Relaxed structures from a DFT study of these cases:
- a Si dangling bond (backed by two O and one Si) with added F near the interface of SiO2 on Si(111)
- a Si dangling bond (backed by two O and one Si) near the interface of SiO2 on Si(111)

They can include metastable forms and reference structures, such as a clean host or a free molecule. Learned potentials proposed many of the starting structures, and made any amorphous part.

A periodic cell (FH6O85Si182, charge +1), relaxed in r2SCAN:
274
Lattice="11.5491 0 0 0 13.3358 0 -0.2515 0.7446 30.4363" pbc="T T T"
Si 9.523 3.628 0.545
Si 7.595 0.205 0.632
Si 11.419 0.289 0.672
Si 1.94 3.455 0.716
Si 0.014 6.902 0.721
Si 3.731 6.932 0.717
Si 1.818 10.286 0.679
Si 5.59 10.341 0.671
Si 9.569 10.267 0.651
Si 3.763 0.394 0.757
Si 5.655 3.602 0.794
Si 7.599 6.855 0.828
Si 7.573 9.171 1.323
Si 7.627 2.468 1.375
Si 11.441 2.514 1.418
Si 1.828 12.527 1.406
Si 1.877 5.718 1.472
Si 9.591 5.811 1.47
Si 11.469 9.141 1.469
Si 3.718 9.164 1.467
Si 5.655 12.53 1.486
Si 9.524 12.478 1.461
Si 5.64 5.818 1.557
Si 3.802 2.504 1.731
Si 7.599 9.168 3.727
Si 7.628 2.478 3.768
Si 11.455 2.5 3.796
Si 1.855 5.778 3.834
Si 9.57 5.809 3.826
Si 11.452 9.149 3.821
Si 3.728 9.172 3.809
Si 1.824 12.508 3.782
Si 5.67 12.507 3.839
Si 9.529 12.489 3.815
Si 5.666 5.827 3.889
Si 3.775 2.493 4.021
Si 1.806 1.37 4.638
Si 9.538 1.379 4.595
Si 7.625 4.704 4.587
Si 11.473 4.699 4.631
Si 1.823 8.021 4.589
Si 9.512 8.045 4.585
Si 5.663 8.083 4.552
Si 3.733 11.395 4.603
Si 7.6 11.372 4.582
Si 11.457 11.38 4.59
Si 5.726 1.373 4.657
Si 3.762 4.724 4.709
Si 1.818 8.037 6.947
Si 5.622 8.105 6.892
Si 7.611 11.374 6.946
Si 1.819 1.365 6.998
Si 5.715 1.364 7.002
Si 9.539 1.379 6.961
Si 3.769 4.717 7.036
Si 7.617 4.711 6.954
Si 11.484 4.701 6.98
Si 9.518 8.053 6.968
Si 3.737 11.395 6.965
Si 11.456 11.381 6.951
Si 7.52 6.977 7.644
Si 9.552 3.609 7.747
Si 1.817 10.256 7.743
Si 5.669 10.301 7.743
Si 7.631 0.249 7.766
Si 3.762 0.274 7.776
Si 11.445 0.253 7.781
Si 1.844 3.588 7.783
Si 5.71 3.595 7.754
Si 11.453 6.92 7.757
Si 3.749 6.95 7.752
Si 9.533 10.273 7.752
Si 7.196 7.196 9.953
Si 3.77 0.277 10.144
Si 9.619 3.49 10.098
Si 1.885 3.577 10.13
Si 5.758 3.586 10.095
Si 0.106 6.919 10.119
Si 3.795 6.957 10.102
Si 1.813 10.235 10.1
Si 9.543 10.249 10.117
Si 5.631 10.349 10.103
Si -0.079 13.54 10.142
Si 7.641 13.572 10.119
F 8.739 6.528 10.417
Si -0.019 2.418 10.915
Si 3.826 2.51 10.902
Si 7.667 2.454 10.911
Si 1.966 5.784 10.942
Si 5.646 5.784 10.935
Si 3.752 9.168 10.892
Si 7.545 9.286 10.922
Si 1.853 12.441 10.897
Si 5.694 12.529 10.944
Si 11.451 9.12 10.963
Si 9.534 12.46 10.972
Si 10.042 5.56 11.067
Si 3.776 9.149 13.232
Si 1.851 12.427 13.243
Si 7.69 2.437 13.256
Si -0.046 2.453 13.261
Si 3.844 2.529 13.252
Si 1.931 5.803 13.306
Si 5.725 5.797 13.295
Si 9.669 5.78 13.345
Si -0.073 9.124 13.337
Si 7.642 9.154 13.286
Si 5.722 12.475 13.312
Si 9.521 12.468 13.349
Si 1.922 1.347 13.873
Si 7.697 4.67 13.945
Si 5.738 1.387 14.043
Si 5.704 8.041 13.972
Si 3.785 11.349 14.048
Si 9.598 1.365 14.144
Si 0.034 4.652 14.102
Si 1.889 8.025 14.076
Si 9.538 8.008 14.13
Si -0.101 11.361 14.088
Si 3.816 4.709 14.218
Si 7.607 11.342 14.21
Si 1.954 1.332 16.157
Si 7.725 4.649 16.262
Si 5.71 8.035 16.288
Si 5.736 1.402 16.385
Si 0.029 4.698 16.44
Si 1.903 8.03 16.431
Si 3.759 11.336 16.395
Si 11.392 11.351 16.446
Si 9.627 1.396 16.539
Si 9.495 7.935 16.53
Si 7.567 11.322 16.638
Si 3.808 4.721 16.666
Si 1.785 10.27 17.121
Si 0.089 13.609 17.092
Si 3.823 13.573 17.062
Si 1.855 3.433 17.199
Si 5.836 3.628 17.18
Si 7.469 6.78 17.169
Si -0.019 6.928 17.192
Si 7.625 13.637 17.198
Si 9.644 3.668 17.267
Si 3.872 7.041 17.334
Si 5.573 10.148 17.302
Si 9.51 10.147 17.325
H 3.781 13.609 18.542
O 6.94 6.459 18.721
O 0.559 13.775 18.671
O 7.427 0.539 18.818
O 1.57 2.971 18.769
O 6.196 3.859 18.781
O 1.664 10.313 18.751
O 9.745 3.908 18.902
O 4.15 7.436 18.933
O 5.254 9.844 18.91
O 9.573 9.902 18.966
Si 0.178 6.835 19.527
Si 1.214 1.611 19.584
Si 6.589 5.167 19.671
H 1.221 5.849 19.893
Si 4.548 8.722 19.882
O 10.26 6.29 20.049
O 8.003 11.658 20.038
O 0.606 8.299 20.134
Si 9.544 4.831 20.237
Si 1.625 9.572 20.181
Si 8.041 13.264 20.17
O 2.546 1.052 20.299
Si 8.919 10.37 20.374
O 9.548 13.79 20.36
O 7.951 4.909 20.497
O 3.15 9.188 20.546
O 0.132 1.913 20.735
O 5.32 5.372 20.663
O 7.998 9.241 21.064
O 5.545 8.482 21.152
O 1.131 10.662 21.252
O 10.064 10.743 21.425
O 7.206 13.73 21.434
Si 10.64 0.904 21.457
O 4.786 1.382 21.543
O 10.187 4.181 21.546
Si 3.189 1.445 21.721
Si -0.113 11.305 22.04
O -0.14 12.918 21.965
O 2.731 2.943 22.147
Si 6.719 9.172 22.06
Si 5.19 5.52 22.274
Si 6.043 0.869 22.407
O 1.369 6.791 22.589
O 6.308 10.65 22.582
O 10.008 1.797 22.659
O 6.634 6.121 22.665
O 3.93 6.445 22.735
Si 10.452 3.352 22.895
O 2.678 13.757 22.875
H 0.583 7.187 22.971
O 5.126 4.111 23.064
O 0.443 3.401 23.284
O 5.567 12.998 23.341
O 6.634 2.022 23.354
Si 2.013 3.376 23.543
O 7.097 8.428 23.467
Si 2.551 6.335 23.605
O -0.014 10.845 23.57
Si 6.038 11.568 23.884
Si 7.018 6.906 24.009
Si 6.006 3.277 24.129
O 9.709 4.038 24.137
O 2.472 4.802 24.08
Si 2.289 0.697 24.433
O 8.42 6.347 24.626
O 2.382 2.288 24.68
O 0.76 13.608 24.683
O 7.227 4.075 24.79
O 4.822 11.028 24.795
O 7.341 11.738 24.844
O 2.296 10.868 24.934
H 9.869 13.067 24.852
O 5.784 6.615 25.043
O 2.377 7.155 25.001
Si 0.713 10.582 24.976
Si 8.642 4.783 25.062
O 5.043 2.833 25.346
O 0.569 9.019 25.306
O 3.314 13.229 25.387
Si 3.547 11.638 25.582
Si 11.108 13.062 25.625
Si 1.475 7.937 26.089
O 0.023 11.558 26.065
Si 7.542 11.97 26.436
O 9.074 4.675 26.616
Si 5.728 6.259 26.629
O 7.515 13.539 26.823
Si 5.083 3.241 26.91
O 8.946 11.295 26.884
O 10.918 13.985 26.927
O 5.795 4.696 27.022
O 0.356 7.122 26.961
O 7.037 7.024 27.147
O 2.481 8.6 27.176
O 6.369 11.24 27.247
O 3.758 11.4 27.172
O 4.36 6.79 27.27
O 3.618 3.311 27.563
O 5.899 2.115 27.722
O 8.466 2.423 27.797
O 10.918 3.168 27.8
O 10.637 9.37 27.791
Si 7.294 1.347 27.942
O 1.543 1.768 27.908
Si 9.402 3.722 27.883
Si -0.058 1.668 28.024
Si 3.76 8.076 28.018
Si 5.026 10.817 27.995
O 9.471 7.047 28.084
Si 10.911 7.781 28.065
O 4.905 9.209 28.064
Si 9.315 10.271 28.077
Si 7.971 7.623 28.282
O 8.073 9.236 28.251
Si 2.673 2.632 28.669
O 9.198 4.447 29.325
O 7.314 0.722 29.433
O 9.471 11.115 29.446
O 11.055 1.085 29.469
O 0.012 7.607 29.529
O 3.348 7.662 29.515
O 5.08 11.373 29.503
O 3.502 1.578 29.597
O 1.974 3.813 29.56
H 1.557 10.993 29.623
H 5.24 4.363 29.749
O 7.273 7.211 29.665

A periodic cell (FH6O85Si182, charge -1), relaxed in r2SCAN:
274
Lattice="11.5491 0 0 0 13.3358 0 -0.2515 0.7446 30.4363" pbc="T T T"
Si 7.607 0.194 0.632
Si 9.535 3.624 0.556
Si 11.432 0.285 0.686
Si 1.949 3.451 0.731
Si 0.026 6.901 0.72
Si 3.748 6.931 0.733
Si 1.836 10.278 0.696
Si 5.601 10.331 0.682
Si 9.582 10.261 0.654
Si 3.774 0.386 0.768
Si 5.666 3.599 0.805
Si 7.609 6.853 0.836
Si 7.588 9.169 1.333
Si 7.638 2.453 1.373
Si 11.452 2.509 1.435
Si 1.841 12.52 1.426
Si 1.889 5.718 1.479
Si 9.607 5.81 1.468
Si 11.481 9.137 1.478
Si 3.735 9.157 1.498
Si 5.667 12.52 1.494
Si 9.537 12.47 1.469
Si 5.654 5.816 1.579
Si 3.813 2.496 1.741
Si 7.622 9.158 3.736
Si 7.64 2.457 3.763
Si 11.467 2.496 3.816
Si 1.869 5.774 3.844
Si 9.588 5.812 3.824
Si 11.459 9.134 3.831
Si 3.753 9.153 3.842
Si 1.84 12.496 3.805
Si 5.686 12.493 3.849
Si 9.545 12.477 3.826
Si 5.686 5.822 3.913
Si 3.791 2.485 4.032
Si 9.551 1.366 4.604
Si 7.654 4.681 4.563
Si 11.484 4.698 4.644
Si 1.833 8.017 4.609
Si 9.523 8.04 4.619
Si 5.701 8.079 4.594
Si 3.752 11.38 4.626
Si 7.616 11.36 4.597
Si 11.471 11.365 4.607
Si 1.821 1.362 4.654
Si 5.738 1.357 4.67
Si 3.772 4.716 4.721
Si 7.687 4.655 6.907
Si 5.686 8.117 6.935
Si 5.718 1.343 7.016
Si 1.825 1.362 7.016
Si 9.56 1.358 6.972
Si -0.056 4.711 6.997
Si 3.784 4.71 7.045
Si 1.82 8.015 6.967
Si 9.441 7.985 7
Si 3.748 11.38 6.992
Si 7.64 11.364 6.966
Si 11.461 11.357 6.971
Si 5.745 3.572 7.749
Si 9.578 3.577 7.741
Si 11.428 6.946 7.746
Si 1.825 10.235 7.745
Si 7.643 0.237 7.767
Si 11.456 0.23 7.784
Si 3.765 0.257 7.782
Si 1.853 3.593 7.78
Si 7.462 6.838 7.832
Si 3.766 6.964 7.757
Si 9.545 10.222 7.756
Si 5.695 10.303 7.759
F 5.924 5.931 8.485
Si 11.46 0.256 10.147
Si 1.867 3.6 10.133
Si 5.744 3.589 10.116
Si 9.556 3.608 10.1
Si -0.046 6.932 10.112
Si 3.792 6.938 10.127
Si 1.836 10.244 10.105
Si 5.714 10.264 10.126
Si 9.569 10.274 10.129
Si 7.642 13.575 10.123
Si 3.782 0.262 10.154
Si 7.682 6.967 10.204
Si -0.08 2.494 10.888
Si 3.812 2.51 10.897
Si 7.654 2.46 10.894
Si 1.877 5.826 10.918
Si 5.721 5.817 10.938
Si 9.596 5.831 10.912
Si -0.081 9.138 10.945
Si 3.769 9.157 10.886
Si 7.655 9.189 10.948
Si 1.841 12.459 10.886
Si 5.714 12.478 10.934
Si 9.54 12.48 10.964
Si -0.072 2.486 13.236
Si 3.821 2.541 13.246
Si 7.675 2.462 13.243
Si 3.774 9.155 13.228
Si 1.838 12.443 13.235
Si 1.886 5.812 13.284
Si 5.688 5.79 13.294
Si 9.599 5.823 13.254
Si -0.09 9.13 13.326
Si 7.645 9.179 13.305
Si 5.715 12.486 13.306
Si 9.511 12.485 13.344
Si 1.892 1.368 13.858
Si 5.724 1.403 14.027
Si -0.042 4.698 14.048
Si 7.67 4.696 13.951
Si 5.703 8.041 13.968
Si 3.775 11.358 14.038
Si 9.582 1.386 14.128
Si 1.876 8.033 14.061
Si 9.519 8.011 14.139
Si -0.112 11.368 14.076
Si 3.774 4.725 14.207
Si 7.596 11.361 14.214
Si 1.932 1.347 16.144
Si 7.706 4.658 16.265
Si 5.698 8.046 16.285
Si 5.722 1.413 16.37
Si -0.009 4.71 16.394
Si 1.89 8.038 16.418
Si 3.746 11.346 16.387
Si 11.383 11.362 16.437
Si 9.612 1.407 16.523
Si 9.482 7.947 16.535
Si 7.554 11.338 16.639
Si 3.778 4.729 16.653
Si 3.805 13.586 17.047
Si 1.774 10.275 17.113
Si 0.072 13.62 17.085
Si 1.821 3.452 17.177
Si 5.811 3.639 17.17
Si 7.455 6.791 17.172
Si -0.034 6.931 17.183
Si 7.612 13.651 17.191
Si 9.625 3.677 17.259
Si 3.857 7.049 17.325
Si 5.56 10.158 17.3
Si 9.5 10.162 17.322
H 3.765 13.623 18.527
O 6.924 6.469 18.732
O 1.656 10.311 18.75
O 0.538 13.785 18.673
O 7.423 0.552 18.82
O 1.528 2.994 18.758
O 6.161 3.864 18.782
O 9.742 3.902 18.904
O 4.133 7.441 18.936
O 5.239 9.856 18.919
O 9.575 9.938 18.975
Si 0.165 6.83 19.51
Si 1.195 1.631 19.567
Si 6.573 5.168 19.661
H 1.201 5.845 19.898
Si 4.533 8.726 19.875
O 10.248 6.287 20.054
O 0.597 8.29 20.137
O 7.981 11.671 20.069
Si 9.53 4.829 20.227
Si 1.613 9.564 20.171
Si 8.032 13.278 20.167
O 2.537 1.086 20.286
Si 8.908 10.383 20.377
O 9.543 13.79 20.368
O 7.936 4.902 20.491
O 3.138 9.189 20.555
O 0.13 1.918 20.744
O 5.311 5.373 20.671
O 7.989 9.244 21.059
O 5.531 8.484 21.154
O 1.112 10.652 21.249
O 10.041 10.748 21.449
O 7.204 13.762 21.433
Si 10.641 0.905 21.457
O 4.776 1.398 21.547
O 10.163 4.18 21.547
Si 3.177 1.465 21.709
Si -0.123 11.303 22.038
O -0.141 12.916 21.966
O 2.726 2.962 22.149
Si 6.711 9.169 22.051
Si 5.189 5.52 22.276
Si 6.034 0.879 22.404
O 1.375 6.797 22.595
O 6.305 10.646 22.585
O 10.013 1.793 22.667
O 6.635 6.113 22.671
O 3.934 6.448 22.749
Si 10.443 3.354 22.891
O 2.665 13.774 22.863
H 0.591 7.207 22.966
O 5.12 4.114 23.075
O 0.435 3.419 23.281
O 5.562 12.996 23.325
O 6.619 2.02 23.37
Si 2.004 3.387 23.543
O 7.095 8.425 23.462
Si 2.554 6.341 23.613
O -0.012 10.85 23.572
Si 6.038 11.571 23.879
Si 7.017 6.905 24.011
Si 5.998 3.281 24.14
O 9.701 4.032 24.141
O 2.466 4.809 24.09
Si 2.284 0.705 24.424
O 8.42 6.345 24.628
O 2.371 2.294 24.677
O 0.76 13.608 24.683
O 7.223 4.075 24.798
O 4.823 11.036 24.794
O 7.34 11.747 24.839
O 2.3 10.876 24.935
H 9.871 13.068 24.861
O 5.786 6.616 25.047
O 2.383 7.162 25.007
Si 0.717 10.586 24.976
Si 8.641 4.781 25.068
O 0.578 9.024 25.302
O 5.034 2.84 25.358
O 3.316 13.238 25.371
Si 3.55 11.648 25.582
Si 11.111 13.064 25.632
Si 1.476 7.94 26.095
O 0.029 11.559 26.068
Si 7.545 11.979 26.434
O 9.078 4.674 26.619
Si 5.729 6.263 26.635
O 7.524 13.549 26.811
Si 5.086 3.243 26.925
O 8.947 11.298 26.878
O 10.927 13.985 26.934
O 5.797 4.699 27.026
O 0.35 7.124 26.952
O 7.041 7.025 27.146
O 2.478 8.6 27.185
O 6.367 11.258 27.243
O 3.761 11.417 27.17
O 4.358 6.791 27.269
O 3.623 3.311 27.577
O 5.909 2.115 27.723
O 8.473 2.424 27.793
O 10.925 3.166 27.79
O 10.634 9.371 27.775
Si 7.304 1.345 27.947
O 1.553 1.77 27.9
Si 9.41 3.722 27.89
Si -0.047 1.669 28.033
Si 3.766 8.081 28.023
O 4.911 9.214 28.022
Si 5.028 10.823 27.995
O 9.471 7.051 28.084
Si 10.912 7.784 28.067
Si 9.315 10.274 28.075
O 8.071 9.239 28.232
Si 7.971 7.627 28.287
Si 2.678 2.626 28.685
O 9.213 4.445 29.327
O 9.476 11.113 29.44
O 7.326 14.041 29.426
O 11.072 1.089 29.475
O 0.025 7.615 29.52
O 3.374 7.681 29.522
O 5.078 11.354 29.506
O 3.505 1.564 29.598
O 1.974 3.804 29.567
H 1.59 10.988 29.639
O 7.269 7.22 29.664
H 5.245 4.366 29.759

A periodic cell (FH6O85Si182, charge -1), relaxed in r2SCAN:
274
Lattice="11.5491 0 0 0 13.3358 0 -0.2515 0.7446 30.4363" pbc="T T T"
Si 7.605 0.187 0.634
Si 9.531 3.613 0.556
Si 9.582 10.241 0.647
Si 11.429 0.27 0.681
Si 1.944 3.438 0.726
Si 0.024 6.884 0.721
Si 3.749 6.924 0.73
Si 1.848 10.26 0.71
Si 5.605 10.32 0.689
Si 3.771 0.374 0.766
Si 5.659 3.585 0.793
Si 7.61 6.838 0.835
Si 7.586 9.15 1.34
Si 7.631 2.451 1.377
Si 11.449 2.496 1.43
Si 9.534 12.444 1.445
Si 1.84 12.506 1.423
Si 1.892 5.705 1.474
Si 9.603 5.793 1.479
Si 3.748 9.142 1.519
Si 11.486 9.12 1.474
Si 5.666 12.512 1.496
Si 5.65 5.801 1.565
Si 3.808 2.486 1.737
Si 7.612 9.137 3.745
Si 7.646 2.448 3.768
Si 11.459 2.472 3.806
Si 1.868 5.752 3.837
Si 9.581 5.784 3.838
Si 11.476 9.12 3.828
Si 9.541 12.437 3.787
Si 1.84 12.482 3.802
Si 5.678 5.797 3.898
Si 3.771 9.136 3.865
Si 5.688 12.483 3.852
Si 3.787 2.466 4.027
Si 1.815 1.348 4.65
Si 9.548 1.31 4.559
Si 7.634 4.677 4.594
Si 11.486 4.676 4.646
Si 1.847 7.993 4.607
Si 5.707 8.034 4.625
Si 9.532 8.024 4.59
Si 7.616 11.34 4.592
Si 11.47 11.349 4.595
Si 3.756 11.37 4.63
Si 5.741 1.352 4.665
Si 3.772 4.696 4.718
Si 9.555 1.329 6.928
Si 1.825 1.332 7.008
Si 5.731 1.339 7.011
Si 3.777 4.686 7.047
Si 7.641 4.693 6.957
Si 11.485 4.697 6.997
Si 1.856 8.012 6.967
Si 5.711 8.03 6.987
Si 9.543 8.039 6.966
Si 3.772 11.368 6.994
Si 7.619 11.353 6.957
Si 11.48 11.363 6.956
Si 9.554 3.549 7.655
Si 1.841 10.234 7.749
Si 7.65 0.227 7.774
Si 11.45 0.227 7.789
Si 3.78 0.256 7.787
Si 1.841 3.566 7.786
Si 5.727 3.574 7.76
Si 3.781 6.915 7.775
Si 7.632 6.916 7.774
Si 11.47 6.931 7.762
Si 5.7 10.252 7.771
Si 9.551 10.26 7.762
Si 9.541 2.405 9.659
Si 1.83 3.577 10.136
Si 5.747 3.578 10.105
Si 3.782 6.881 10.125
Si -0.012 7.022 10.126
Si 7.587 7.008 10.143
Si 1.877 10.229 10.107
Si 5.662 10.246 10.134
Si 9.556 10.277 10.137
Si -0.05 13.505 10.145
Si 7.595 13.503 10.124
Si 3.785 0.268 10.156
F 9.579 4.607 10.697
Si -0.04 2.376 10.877
Si 7.583 2.363 10.894
Si 3.801 2.525 10.88
Si 1.851 5.796 10.92
Si 5.712 5.79 10.918
Si 3.768 9.094 10.886
Si 7.615 9.216 10.932
Si 1.887 12.418 10.892
Si 5.67 12.43 10.939
Si 9.572 6.189 11.048
Si -0.064 9.206 10.961
Si 9.531 12.481 10.957
Si -0.092 2.506 13.211
Si 7.673 2.482 13.226
Si 3.82 2.553 13.229
Si 3.765 9.168 13.229
Si 1.847 12.464 13.235
Si 1.882 5.83 13.281
Si 5.695 5.812 13.279
Si -0.086 9.172 13.345
Si 7.632 9.203 13.302
Si 5.702 12.5 13.306
Si 9.506 12.489 13.334
Si 9.589 5.964 13.36
Si 1.88 1.397 13.841
Si 7.68 4.726 13.93
Si 5.723 1.424 14.019
Si -0.059 4.727 14.02
Si 5.696 8.059 13.966
Si 3.771 11.375 14.047
Si 9.574 1.395 14.11
Si 1.87 8.05 14.066
Si -0.104 11.407 14.083
Si 3.774 4.737 14.183
Si 9.513 8.119 14.226
Si 7.585 11.385 14.209
Si 1.933 1.358 16.127
Si 7.698 4.675 16.25
Si 5.693 8.057 16.284
Si 5.714 1.42 16.362
Si -0.02 4.72 16.371
Si 1.883 8.049 16.422
Si 3.741 11.352 16.394
Si 11.383 11.382 16.441
Si 9.608 1.418 16.505
Si 3.776 4.744 16.634
Si 9.476 7.989 16.601
Si 7.55 11.348 16.637
Si 3.8 13.598 17.045
Si 1.767 10.287 17.119
Si 0.072 13.64 17.075
Si 1.817 3.464 17.157
Si 5.804 3.647 17.155
Si 9.616 3.685 17.24
Si 7.449 6.805 17.176
Si -0.037 6.935 17.182
Si 7.61 13.663 17.178
Si 3.851 7.059 17.321
Si 5.556 10.168 17.303
Si 9.502 10.202 17.357
H 3.756 13.634 18.525
O 0.542 0.473 18.662
O 1.528 3.016 18.742
O 6.909 6.474 18.73
O 7.432 0.561 18.807
O 6.151 3.871 18.768
O 1.644 10.315 18.756
O 9.732 3.909 18.887
O 4.124 7.445 18.934
O 5.237 9.856 18.92
O 9.593 10.017 19.011
Si 0.163 6.821 19.508
Si 1.197 1.654 19.556
Si 6.562 5.17 19.654
H 1.193 5.832 19.903
Si 4.526 8.729 19.875
O 10.241 6.286 20.047
O 0.595 8.28 20.133
O 7.947 11.693 20.111
Si 9.52 4.828 20.215
Si 1.603 9.56 20.172
Si 8.03 13.301 20.165
O 2.537 1.112 20.282
Si 8.894 10.418 20.408
O 9.553 13.785 20.358
O 7.926 4.902 20.48
O 3.131 9.193 20.556
O 0.129 1.934 20.733
O 5.303 5.371 20.668
O 7.983 9.253 21.058
O 5.525 8.483 21.153
O 1.086 10.637 21.253
Si 10.649 0.909 21.444
O 7.21 13.834 21.416
O 10.149 4.176 21.535
O 10.011 10.778 21.5
O 4.77 1.424 21.553
Si 3.171 1.486 21.709
Si -0.129 11.315 22.049
O -0.121 12.928 21.952
O 2.712 2.98 22.15
Si 6.705 9.168 22.051
Si 5.183 5.521 22.273
Si 6.035 0.903 22.399
O 1.372 6.814 22.595
O 6.297 10.642 22.589
O 10.016 1.79 22.657
O 6.63 6.11 22.67
O 3.929 6.452 22.744
Si 10.431 3.355 22.881
O 2.661 13.791 22.861
H 0.591 7.228 22.966
O 5.109 4.118 23.076
O 0.42 3.44 23.28
O 5.574 13.001 23.3
O 6.615 2.029 23.384
Si 1.988 3.402 23.544
O 7.09 8.422 23.459
Si 2.55 6.353 23.61
O -0.003 10.876 23.585
Si 6.039 11.581 23.875
Si 7.01 6.903 24.01
Si 5.986 3.289 24.146
O 9.674 4.023 24.128
O 2.454 4.822 24.092
Si 2.276 0.717 24.422
O 8.413 6.345 24.628
O 2.352 2.307 24.677
O 0.755 13.611 24.682
O 7.204 4.085 24.812
O 4.824 11.06 24.796
O 7.34 11.756 24.837
H 9.87 13.056 24.855
O 5.777 6.617 25.047
O 2.388 7.177 25.004
Si 0.722 10.596 24.987
O 2.305 10.881 24.951
Si 8.63 4.78 25.068
O 0.576 9.031 25.303
O 5.015 2.841 25.354
O 3.311 13.254 25.37
Si 3.552 11.666 25.588
Si 11.107 13.066 25.631
Si 1.476 7.947 26.093
O 0.034 11.568 26.081
Si 7.549 11.981 26.432
O 9.081 4.669 26.615
Si 5.718 6.258 26.633
O 7.534 13.55 26.812
O 10.909 0.659 26.924
Si 5.074 3.237 26.922
O 0.356 7.12 26.947
O 8.949 11.292 26.87
O 5.777 4.695 27.028
O 7.036 7.005 27.147
O 2.474 8.609 27.185
O 6.373 11.266 27.248
O 3.77 11.438 27.176
O 4.35 6.794 27.269
O 3.612 3.298 27.575
O 5.903 2.108 27.712
O 8.466 2.428 27.8
O 10.922 3.165 27.799
O 10.635 9.358 27.768
Si 7.3 1.346 27.946
O 1.545 1.757 27.898
Si 9.407 3.723 27.892
Si -0.055 1.665 28.031
Si 3.764 8.089 28.018
O 4.912 9.218 28.005
Si 5.033 10.828 27.996
O 9.471 7.039 28.069
Si 10.912 7.772 28.061
Si 9.313 10.258 28.061
O 8.068 9.224 28.207
Si 7.972 7.613 28.278
Si 2.671 2.612 28.683
O 9.208 4.449 29.327
O 9.469 11.084 29.433
O 7.314 14.045 29.426
O 11.066 1.075 29.47
O 0.013 7.597 29.519
O 3.373 7.7 29.521
O 5.081 11.34 29.513
O 3.499 1.551 29.596
O 1.969 3.793 29.562
H 5.233 4.355 29.748
O 7.281 7.214 29.663
H 1.619 10.954 29.652
